Relaxed structures from a DFT study of the reaction C6H6N* + H* → aniline at a full inhibitor layer of aniline (bound by aniline + OH* → C6H6N* + H2O; 2.3 per nm²) on hydroxylated monoclinic ZrO2(-111), with 4.5 bridging OH per nm²

They can include metastable forms and reference structures, such as a clean host or a free molecule. Learned potentials proposed many of the starting structures, and made any amorphous part.

A slab (C12H20N2O75Zr36), relaxed in r2SCAN+rVV10 with the first 45 atoms held:
145
Lattice="11.9703 0 0 -4.9808 11.1149 0 0 0 30" pbc="T T F"
H 0.136 2.003 6.001
H 6.455 5.707 6.001
H 0.808 9.414 6
H 7.439 2.711 6.131
H 1.79 6.416 6.131
H -3.862 10.115 6.135
O -0.314 2.757 6.399
O 6.005 6.461 6.4
O 0.357 10.167 6.4
O 7.946 3.331 6.665
O 2.297 7.037 6.664
O -3.355 10.739 6.665
O 10.665 0.424 7.316
O 5.014 4.129 7.315
O -0.636 7.834 7.316
O 4.149 0.677 7.63
O 8.146 0.699 7.563
Zr 9.684 2.355 7.648
O -1.501 4.382 7.631
O 2.496 4.404 7.561
Zr 4.033 6.059 7.648
O -3.155 8.109 7.562
O 4.819 8.087 7.63
Zr -1.617 9.764 7.648
Zr 3.741 2.632 8.046
Zr -1.91 6.337 8.046
Zr 4.411 10.042 8.046
Zr 6.226 0.108 8.101
Zr 0.575 3.813 8.1
Zr 6.894 7.518 8.101
O 1.751 2.014 8.175
O 8.07 5.719 8.178
O 2.42 9.424 8.178
Zr 0.501 0.4 8.405
Zr 6.821 4.106 8.405
Zr 1.17 7.811 8.405
O 5.89 2.14 8.743
O 0.24 5.845 8.743
O 6.559 9.55 8.743
O -0.659 2.231 9.026
O 5.661 5.936 9.027
O 0.01 9.641 9.027
O 8.57 3.07 9.241
O 2.919 6.775 9.241
O -2.731 10.48 9.241
O 3.805 3.01 9.988
O -1.849 6.723 9.996
O 4.462 10.442 9.985
O 6.676 0.183 10.308
O 1.034 3.903 10.305
O 7.346 7.586 10.313
O 0.24 0.316 10.539
O 6.569 4.024 10.545
O 0.921 7.722 10.54
Zr -0.115 5.735 10.849
Zr 5.561 2.027 10.868
Zr 6.215 9.456 10.869
O -1.414 4.184 11.015
O 4.915 7.877 11.027
O 4.247 0.467 11.066
Zr -0.255 2.325 11.132
Zr 6.055 6.026 11.141
Zr 0.403 9.739 11.129
Zr 2.985 7.268 11.243
Zr 8.619 3.549 11.284
Zr -2.693 10.965 11.292
O 9.762 1.745 11.448
O 4.082 5.442 11.428
O -1.552 9.141 11.421
Zr 8.44 0.167 11.599
Zr 2.789 3.822 11.577
Zr -2.874 7.581 11.591
O 1.792 1.863 11.889
O 8.122 5.58 11.901
O 2.461 9.286 11.888
O 7.306 1.983 12.072
O 1.643 5.69 12.105
O -4.003 9.39 12.055
O 4.548 2.936 12.462
O -1.054 6.658 12.488
O 5.181 10.335 12.458
O -0.167 2.939 13.099
O 6.099 6.493 13.155
O 0.46 10.173 13.153
O 3.283 7.366 13.415
O 8.916 3.654 13.474
O -2.353 11.005 13.482
O 8.106 0.057 13.734
O 2.496 3.767 13.693
O -3.175 7.47 13.706
Zr 2.213 9.199 14.048
Zr 7.866 5.465 14.057
O 0.205 0.18 14.199
Zr 1.448 1.822 14.16
Zr 2.054 5.773 14.185
O 6.503 3.926 14.295
Zr 7.708 2.094 14.376
Zr -3.604 9.477 14.361
O 5.729 1.477 14.537
Zr 4.534 3.302 14.452
Zr -1.088 7.017 14.451
O 6.383 8.882 14.514
Zr 5.209 10.722 14.467
O 0.979 7.615 14.551
Zr -0.598 10.994 14.636
Zr -1.155 3.553 14.703
Zr 5.069 7.308 14.661
O 0.167 5.268 14.768
O 9.75 1.652 14.926
O -1.522 9.02 15.028
O 3.311 1.724 15.15
O 3.918 5.443 15.078
O 3.955 9.095 15.149
O -2.315 5.452 15.159
O 0.359 2.625 15.607
O 6.712 6.359 15.691
O 1.064 10.117 15.734
H 0.834 9.396 16.329
N 7.755 2.66 16.489
H 6.626 5.818 16.49
N -3.744 9.748 16.5
H 11.518 0.694 16.569
H 5.173 2.141 16.667
H 8.686 2.743 16.881
H -3.11 9.084 16.936
C 6.158 10.903 17.037
C 5.465 3.053 17.172
C 6.845 3.35 17.249
C 7.023 9.792 17.173
H 9.236 0.658 17.522
C 4.9 10.909 17.647
H 3.472 3.495 17.81
C 4.518 3.776 17.89
C 6.573 8.721 17.97
C 7.219 4.39 18.129
H 7.217 7.856 18.087
H 8.272 4.635 18.233
C 4.465 9.831 18.402
C 5.323 8.745 18.568
C 4.905 4.821 18.719
C 6.265 5.098 18.848
H 3.484 9.839 18.86
H 5.008 7.897 19.167
H 4.17 5.383 19.28
H 6.592 5.885 19.519
